Relaxed crystal structures

Fe3WO6 (R-3), relaxed in r2SCAN+U:
{"group": "R-3", "cell": {"a": 8.638, "c": 10.619}, "sites": [["Fe", "18f", 0.0442, 0.2683, 0.2149], ["W", "3a", 0, 0, 0], ["W", "3b", 0, 0, 0.5], ["O", "18f", 0.0203, 0.1936, 0.3983], ["O", "18f", 0.1835, 0.1713, 0.1091]]}

Mn3WO6 (Pc), relaxed in r2SCAN+U:
{"group": "Pn", "cell": {"a": 5.267, "b": 5.426, "c": 7.799, "beta": 89.83}, "sites": [["W", "2a", 0.753, 0.7642, 0.114], ["Mn", "2a", 0.7624, 0.2042, 0.8715], ["Mn", "2a", 0.2461, 0.7064, 0.8807], ["Mn", "2a", 0.2498, 0.2601, 0.1231], ["O", "2a", 0.6246, 0.8259, 0.8767], ["O", "2a", 0.6014, 0.0733, 0.1791], ["O", "2a", 0.8749, 0.6838, 0.3362], ["O", "2a", 0.4365, 0.6043, 0.1578], ["O", "2a", 0.0431, 0.9538, 0.0429], ["O", "2a", 0.9259, 0.4796, 0.0241]]}

Cu3WO6 (R-3), relaxed in r2SCAN+U:
{"group": "R-3", "cell": {"a": 8.877, "c": 9.245}, "sites": [["Cu", "18f", 0.0324, 0.2929, 0.1996], ["W", "3a", 0, 0, 0], ["W", "3b", 0, 0, 0.5], ["O", "18f", -0.0079, 0.1781, 0.386], ["O", "18f", 0.1631, 0.1895, 0.1187]]}

Mn3WO6 (Ia-3), relaxed in r2SCAN+U:
{"group": "Ia-3", "cell": {"a": 9.828}, "sites": [["W", "8b", 0.25, 0.25, 0.25], ["Mn", "24d", 0.9648, 0, 0.25], ["O", "48e", 0.3741, 0.1751, 0.3831]]}

Cr2WO6 (Pbcn), relaxed in r2SCAN+U:
{"group": "Pbcn", "cell": {"a": 13.662, "b": 5.563, "c": 4.941}, "sites": [["W", "4c", 0, 0.1768, 0.25], ["Cr", "8d", 0.1771, 0.3525, 0.7497], ["O", "8d", 0.0877, 0.3781, 0.4042], ["O", "8d", 0.0732, 0.1142, 0.9285], ["O", "8d", 0.2548, 0.1124, 0.5801]]}
